Relaxed surfaces of Na2Si4O9 (Ccc2)

Miller indices refer to the conventional cell with roughly a = 6.5 Å, b = 25.7 Å, c = 4.9 Å. A slab's termination, or an adsorbate's site, needn't be the most stable one. Unless it was free, the lattice is the bulk crystal's, which may come from another functional.

A (010) slab (4 Na, 18 O and 8 Si atoms), relaxed in r2SCAN+rVV10:
30
Lattice="4.9527 0 0 0 6.5967 0 0 0 25.5496" pbc="T T F"
Na 4.868 2.33 7.454
Na 2.392 4.266 7.454
O 2.2 2.091 7.633
O 4.676 4.506 7.633
O 4.061 0.423 8.42
O 1.585 6.174 8.42
Si 2.505 0.92 8.646
Si 0.029 5.677 8.646
O 2.314 1.326 10.209
O 4.79 5.27 10.209
O 4.157 2.901 11.245
O 1.681 3.695 11.245
Si 2.629 2.388 11.373
Si 0.152 4.209 11.373
O 2.375 1.649 12.775
O 4.851 4.948 12.775
Si 2.629 0.911 14.177
Si 0.152 5.686 14.177
O 4.157 0.397 14.304
O 1.681 6.2 14.304
O 2.314 1.972 15.341
O 4.79 4.625 15.341
Si 2.505 2.378 16.903
Si 0.029 4.218 16.903
O 4.061 2.876 17.13
O 1.585 3.721 17.13
O 2.2 1.208 17.916
O 4.676 5.389 17.916
Na 4.868 0.968 18.096
Na 2.392 5.629 18.096

A (010) slab (8 Na, 36 O and 16 Si atoms), relaxed in r2SCAN+rVV10 with the first 32 atoms held:
60
Lattice="4.9527 0 0 0 6.5967 0 0 0 38.3506" pbc="T T F"
O 2.359 1.649 12.775
O 4.835 4.948 12.775
Si 2.63 0.902 14.17
Si 0.153 5.694 14.17
O 4.168 0.414 14.287
O 1.692 6.182 14.287
O 2.3 1.944 15.346
O 4.776 4.652 15.346
Si 2.503 2.371 16.9
Si 0.026 4.226 16.9
O 4.044 2.897 17.116
O 1.568 3.699 17.116
O 2.227 1.201 17.929
O 4.703 5.396 17.929
Na 4.87 1.04 18.14
Na 2.394 5.557 18.14
Na 2.394 1.04 20.211
Na 4.87 5.557 20.211
O 4.703 1.201 20.422
O 2.227 5.396 20.422
O 1.568 2.897 21.234
O 4.044 3.699 21.234
Si 0.026 2.371 21.451
Si 2.503 4.226 21.451
O 4.776 1.944 23.004
O 2.3 4.652 23.004
O 1.692 0.414 24.064
O 4.168 6.182 24.064
Si 0.153 0.902 24.181
Si 2.63 5.694 24.181
O 4.835 1.649 25.576
O 2.359 4.948 25.576
Na 4.855 2.33 7.454
Na 2.378 4.266 7.454
O 2.187 2.09 7.634
O 4.663 4.506 7.634
O 4.048 0.422 8.421
O 1.571 6.174 8.421
Si 2.492 0.92 8.647
Si 0.015 5.677 8.647
O 2.3 1.327 10.209
O 4.776 5.27 10.209
O 4.144 2.9 11.247
O 1.668 3.696 11.247
Si 2.615 2.388 11.374
Si 0.139 4.209 11.374
Si 0.139 2.388 26.977
Si 2.615 4.209 26.977
O 1.668 2.9 27.104
O 4.144 3.696 27.104
O 4.776 1.327 28.141
O 2.3 5.27 28.141
Si 0.015 0.92 29.703
Si 2.492 5.677 29.703
O 1.571 0.422 29.929
O 4.048 6.174 29.929
O 4.663 2.09 30.716
O 2.187 4.506 30.716
Na 2.378 2.33 30.896
Na 4.855 4.266 30.896
